Relaxed structures from a DFT study of the aqueous cleavage of the Ge-Ge bond of Ge(GeH3)(SiH3)(OH)-GeH3 (a cluster model of SiGe) by water; 3 further explicit waters

They can include metastable forms and fragments. Learned potentials proposed many of the starting structures.

The reactants' complex (3 Ge, 18 H, 5 O and 1 Si atoms, singlet), relaxed in B3LYP-D4 in a continuum of water:
27
pbc="F F F"
O -0.604 -0.814 -1.048
Ge -1.219 -0.566 0.679
Si -3.532 -0.042 0.333
Ge 0.046 1.283 1.675
Ge -0.829 -2.665 1.874
O -0.447 1.491 -2.41
O 2.104 2.324 -1.954
O 3.279 0.471 -0.331
O 1.922 -1.846 -0.835
H 0.309 -1.198 -1.025
H -4.19 0.177 1.646
H -3.665 1.191 -0.486
H -4.212 -1.161 -0.37
H 1.447 0.815 2.121
H -0.7 1.813 2.918
H 0.21 2.438 0.668
H -1.61 -3.825 1.222
H 0.676 -3.01 1.844
H -1.273 -2.53 3.344
H -0.523 0.616 -1.938
H -0.616 1.294 -3.343
H 1.166 2.048 -2.132
H 2.032 3.182 -1.51
H 2.447 -1.03 -0.629
H 3.052 0.717 0.58
H 1.884 -2.336 0.001
H 2.846 1.164 -0.894

The products' complex (3 Ge, 18 H, 5 O and 1 Si atoms, singlet), relaxed in B3LYP-D4 in a continuum of water:
27
pbc="F F F"
O -1.38 -2.224 -0.628
Ge -0.728 -0.774 0.314
Si -2.485 0.127 1.685
Ge 1.389 -1.633 1.193
Ge 1.397 2.614 1.501
O 1.71 -0.415 -2.41
O -0.429 0.494 -0.958
O -1.802 2.84 -0.997
O 0.556 -2.909 -2.45
H -2.243 -2.045 -1.034
H -3.702 0.305 0.853
H -2.062 1.428 2.253
H -2.766 -0.834 2.78
H 2.549 -0.785 0.647
H 1.554 -3.096 0.741
H 1.379 -1.567 2.73
H 0.861 1.335 2.162
H 2.117 2.258 0.191
H 2.383 3.309 2.459
H 2.449 -0.468 -1.785
H 1.361 -1.341 -2.466
H 0.224 3.565 1.208
H 0.364 0.269 -1.507
H -1.37 3.382 -0.32
H -1.272 2.006 -1.01
H 0.153 -3.114 -3.307
H -0.204 -2.725 -1.843

An intermediate (3 Ge, 18 H, 5 O and 1 Si atoms, singlet), relaxed in B3LYP-D4 in a continuum of water:
27
pbc="F F F"
O -0.952 -0.889 -0.988
Ge 0.134 0.553 -1.126
Si -1.06 2.6 -0.695
Ge 1.628 0.119 -3.004
Ge -0.31 1.252 2.994
O 1.289 0.383 0.392
O -2.819 -0.675 0.97
O 0.456 -3.207 -0.792
O 2.401 -1.915 0.549
H -1.642 -0.792 -0.28
H -1.645 3.04 -1.985
H -0.096 3.61 -0.2
H -2.133 2.355 0.295
H 2.211 -1.292 -2.835
H 2.742 1.176 -2.987
H 0.812 0.217 -4.302
H -1.789 0.657 3.119
H 0.121 0.926 4.487
H -0.728 2.765 3.24
H 0.819 0.635 1.307
H 1.763 -0.531 0.48
H -3.57 -0.129 0.686
H -2.424 -0.178 1.715
H -0.037 -3.843 -0.252
H -0.134 -2.413 -0.867
H 3.215 -1.94 0.023
H 1.747 -2.485 0.058

A reactant or product on its own (2 Ge, 8 H, 2 O and 1 Si atoms, singlet), relaxed in B3LYP-D4 in a continuum of water:
13
pbc="F F F"
O -1.286 -1.135 1.251
Ge -0.397 0.057 0.18
O -1.654 1.29 -0.325
Si 1.018 1.262 1.693
Ge 0.445 -1.109 -1.801
H -1.732 -1.823 0.731
H -2.163 0.993 -1.096
H 0.185 1.885 2.752
H 1.989 0.322 2.305
H 1.746 2.314 0.942
H 1.138 -0.1 -2.734
H 1.451 -2.189 -1.366
H -0.739 -1.767 -2.534
